Relaxed structures: bilayer Nb3SiTe6

The layers stand free in vacuum.

One layer alone (6 Nb, 2 Si and 12 Te atoms), relaxed in r2SCAN+rVV10:
20
Lattice="6.3781 0 0 0 11.5751 0 0 0 25.92" pbc="T T F"
Te 4.171 2.111 14.601
Te 0.982 3.677 14.601
Te 1.287 7.587 14.633
Te 4.476 9.776 14.633
Te 0.931 0.017 14.684
Te 4.12 5.771 14.684
Nb 5.122 0.374 16.497
Nb 2.148 1.885 16.497
Nb 5.337 3.903 16.497
Nb 1.933 5.413 16.497
Si 5.895 6.655 16.497
Nb 3.38 7.964 16.497
Nb 0.191 9.399 16.497
Si 2.705 10.707 16.497
Te 0.931 0.017 18.31
Te 4.12 5.771 18.31
Te 4.171 2.11 18.392
Te 0.982 3.677 18.392
Te 1.287 7.587 18.361
Te 4.476 9.776 18.361
